Relaxed structures from a DFT study of MoO2Cl2 adsorbed on fluorinated β-Ga2O3(010), with 2.9 terminal F and 8.7 bridging F per nm²

They can include metastable forms and reference structures, such as a clean host or a free molecule. Learned potentials proposed many of the starting structures, and made any amorphous part.

A slab (Cl2F32Ga48MoO58), relaxed in r2SCAN+rVV10 with the first 48 atoms held:
141
Lattice="11.595 0 0 -2.9132 11.8541 0 0 0 31" pbc="T T F"
F 0.421 1.846 5.002
F 6.207 1.847 5.006
F 2.45 10.017 5.001
F 8.243 10.016 5
F 1.438 5.93 5.186
F 7.235 5.929 5.186
F 4.337 5.929 5.371
F 10.134 5.93 5.371
Ga 0.072 5.023 6.224
Ga 5.868 5.022 6.224
Ga 2.802 6.839 6.224
Ga 8.6 6.838 6.224
F 1.545 0.019 6.572
F 7.342 0.02 6.572
Ga 1.179 1.976 6.566
Ga 6.975 1.976 6.567
O 1.456 3.825 6.609
F 4.438 3.794 6.647
O 7.253 3.825 6.608
F 10.237 3.793 6.646
O 1.418 8.035 6.608
O 7.216 8.034 6.609
F -1.565 8.067 6.646
F 4.232 8.066 6.645
Ga 1.692 9.885 6.566
Ga 7.489 9.884 6.566
F 1.327 11.842 6.574
F 7.125 11.844 6.573
O 0.003 5.939 7.832
O 2.871 5.923 7.832
O 5.801 5.938 7.832
O 8.669 5.922 7.832
O 2.711 2.022 7.922
O 8.508 2.022 7.923
Ga 2.882 4.02 7.894
Ga 8.68 4.019 7.893
Ga -0.009 7.841 7.893
Ga 5.79 7.84 7.894
O 0.161 9.838 7.921
O 5.959 9.839 7.92
Ga 4.268 1.071 8.055
Ga 10.066 1.071 8.054
O 0.104 1.823 8.086
O 5.9 1.823 8.087
O 2.77 10.037 8.085
O 8.567 10.038 8.085
Ga -1.396 10.79 8.053
Ga 4.402 10.79 8.053
Ga -0.035 4.844 9.314
Ga 5.764 4.848 9.322
Ga 2.906 7.017 9.316
Ga 8.712 7.011 9.321
O 4.159 3.968 9.375
O 9.954 3.966 9.373
O -1.284 7.902 9.372
O 4.516 7.889 9.375
O 1.541 3.846 9.469
O 7.333 3.843 9.469
O 1.339 8.024 9.47
O 7.135 8.006 9.467
O 4.266 0.079 9.612
O 10.066 0.059 9.587
Ga 1.342 1.857 9.566
Ga 7.132 1.852 9.566
Ga 1.53 10.02 9.567
Ga 7.33 10.002 9.559
O -1.39 11.803 9.583
O 4.41 11.796 9.586
O 0.058 5.886 10.84
Ga 2.988 4.078 10.885
Ga 8.772 4.069 10.886
O 5.856 5.853 10.873
O 2.808 5.995 10.858
O 8.604 5.983 10.856
Ga -0.107 7.803 10.89
Ga 5.697 7.77 10.886
O 2.795 2.083 11.014
O 8.59 2.08 10.98
O 0.086 9.793 10.988
O 5.887 9.767 10.98
Ga 10.164 1.081 11.129
O 0.174 1.961 11.082
O 5.97 1.956 11.09
O 2.691 9.93 11.091
O 8.506 9.89 11.075
Ga -1.491 10.783 11.123
Ga 4.316 10.773 11.126
Ga 4.366 1.071 11.19
O 4.185 4.127 12.4
O 10.011 4.113 12.36
Ga 5.84 4.831 12.405
Ga 0.032 4.881 12.366
Ga 2.818 7.037 12.37
Ga 8.614 6.983 12.394
O -1.351 7.735 12.364
O 4.462 7.748 12.358
O 1.587 3.932 12.483
O 7.413 3.907 12.529
O 7.061 7.938 12.524
O 1.254 7.956 12.513
O 1.461 0.012 12.614
Ga 1.455 1.909 12.571
Ga 7.256 1.895 12.564
Ga 7.228 9.939 12.551
Ga 1.434 9.984 12.592
O 4.381 11.847 12.616
O 7.224 11.84 12.614
O 4.331 0.041 12.734
F -0.104 2.142 13.798
F 5.747 2.135 13.8
O 8.687 2.103 13.841
O -0.005 9.74 13.834
F 3.001 9.67 13.765
F 8.779 9.702 13.808
O 2.844 2.164 13.922
Ga 8.942 3.948 13.881
Ga 2.995 4.033 13.852
F 0.105 5.945 13.857
F 5.898 5.929 13.877
F 8.589 5.911 13.884
F 2.831 5.97 13.884
Ga -0.266 7.901 13.874
Ga 5.538 7.885 13.877
O 5.823 9.727 13.855
Ga 10.068 0.902 14.224
Ga -1.4 10.932 14.211
Ga 4.45 10.923 14.225
Ga 4.299 0.97 14.385
F 11.576 0 15.075
F 3.027 11.757 15.097
F 4.169 4.115 15.341
F -0.132 11.818 15.261
F 5.842 11.839 15.265
F 9.702 4.095 15.448
F 4.792 7.724 15.449
F -0.972 7.736 15.462
Cl 1.488 4.164 15.904
O 4.431 1.721 16.191
Mo 3.293 2.898 16.808
Cl 1.81 1.589 17.861
O 4.032 3.683 18.065

A slab (Cl2F32Ga48MoO58), relaxed in r2SCAN+rVV10 with the first 48 atoms held:
141
Lattice="11.595 0 0 -2.9132 11.8541 0 0 0 31" pbc="T T F"
F 0.421 1.846 5.002
F 6.207 1.847 5.006
F 2.45 10.017 5.001
F 8.243 10.016 5
F 1.438 5.93 5.186
F 7.235 5.929 5.186
F 4.337 5.929 5.371
F 10.134 5.93 5.371
Ga 0.072 5.023 6.224
Ga 5.868 5.022 6.224
Ga 2.802 6.839 6.224
Ga 8.6 6.838 6.224
F 1.545 0.019 6.572
F 7.342 0.02 6.572
Ga 1.179 1.976 6.566
Ga 6.975 1.976 6.567
O 1.456 3.825 6.609
F 4.438 3.794 6.647
O 7.253 3.825 6.608
F 10.237 3.793 6.646
O 1.418 8.035 6.608
O 7.216 8.034 6.609
F -1.565 8.067 6.646
F 4.232 8.066 6.645
Ga 1.692 9.885 6.566
Ga 7.489 9.884 6.566
F 1.327 11.842 6.574
F 7.125 11.844 6.573
O 0.003 5.939 7.832
O 2.871 5.923 7.832
O 5.801 5.938 7.832
O 8.669 5.922 7.832
O 2.711 2.022 7.922
O 8.508 2.022 7.923
Ga 2.882 4.02 7.894
Ga 8.68 4.019 7.893
Ga -0.009 7.841 7.893
Ga 5.79 7.84 7.894
O 0.161 9.838 7.921
O 5.959 9.839 7.92
Ga 4.268 1.071 8.055
Ga 10.066 1.071 8.054
O 0.104 1.823 8.086
O 5.9 1.823 8.087
O 2.77 10.037 8.085
O 8.567 10.038 8.085
Ga -1.396 10.79 8.053
Ga 4.402 10.79 8.053
Ga -0.039 4.845 9.318
Ga 5.761 4.852 9.325
Ga 2.906 7.025 9.303
Ga 8.707 7.007 9.331
O 4.164 3.958 9.368
O 9.946 3.969 9.377
O -1.281 7.884 9.38
O 4.511 7.906 9.362
O 1.539 3.846 9.461
O 7.326 3.841 9.479
O 1.34 8.027 9.467
O 7.13 8.017 9.466
O 4.26 0.057 9.585
O 10.06 0.06 9.582
Ga 7.142 1.838 9.571
Ga 1.343 1.861 9.553
Ga 1.54 10.003 9.564
Ga 7.324 10.007 9.559
O -1.401 11.807 9.579
O 4.402 11.773 9.621
O 2.822 5.984 10.828
Ga 2.988 4.077 10.879
Ga 8.764 4.077 10.895
O 0.072 5.863 10.855
O 5.849 5.884 10.867
O 8.601 5.998 10.878
Ga -0.122 7.776 10.912
Ga 5.689 7.797 10.869
O 2.798 2.08 10.975
O 8.576 2.071 10.991
O 0.056 9.794 10.96
O 5.876 9.791 11.011
Ga 4.36 1.065 11.136
Ga 10.157 1.09 11.116
O 5.989 1.892 11.101
O 0.169 1.968 11.069
O 2.686 9.938 11.133
O 8.492 9.889 11.073
Ga -1.515 10.792 11.118
Ga 4.305 10.799 11.217
O 4.238 4.107 12.348
Ga 2.786 7.016 12.336
O 4.405 7.809 12.318
O 10.01 4.107 12.356
Ga 0.051 4.847 12.382
Ga 5.86 4.871 12.4
Ga 8.64 7.016 12.422
O -1.315 7.729 12.409
O 1.249 7.973 12.436
Ga 1.464 1.916 12.534
O 1.621 3.909 12.494
O 7.399 3.91 12.525
O 7.048 7.938 12.511
Ga 1.314 9.959 12.514
O 1.455 0.019 12.608
O 10.126 0.006 12.609
Ga 7.231 1.878 12.604
Ga 7.225 9.952 12.565
O 1.387 11.849 12.637
O 4.332 11.8 12.795
O 2.861 2.126 13.846
O 8.68 2.122 13.83
F -0.077 2.204 13.797
F 5.668 2.198 13.763
F 2.787 5.89 13.781
Ga 5.494 7.908 13.806
O -0.025 9.744 13.842
F 8.75 9.749 13.785
Ga 3.147 3.962 13.855
Ga 8.932 3.969 13.874
F 0.036 5.885 13.883
F 8.508 5.897 13.875
F 5.821 5.999 13.896
O 5.84 9.709 13.912
Ga -0.229 7.867 13.995
Ga 4.229 0.934 14.243
Ga 10.13 0.977 14.187
F 2.918 9.675 14.171
Ga -1.395 10.948 14.221
Ga 4.528 10.961 14.478
F 0.06 0.048 15.058
F 5.656 0.158 15.138
O 1.445 7.708 15.101
F 4.289 7.695 15.194
F 2.836 0.018 15.259
F 8.935 0.086 15.297
F -1.417 7.815 15.299
F 9.685 4.095 15.446
F 3.863 4.164 15.438
Mo 2.48 8.659 16.107
Cl 4.387 10.182 16.646
O 1.429 9.799 16.694
Cl 2.857 7.374 17.887
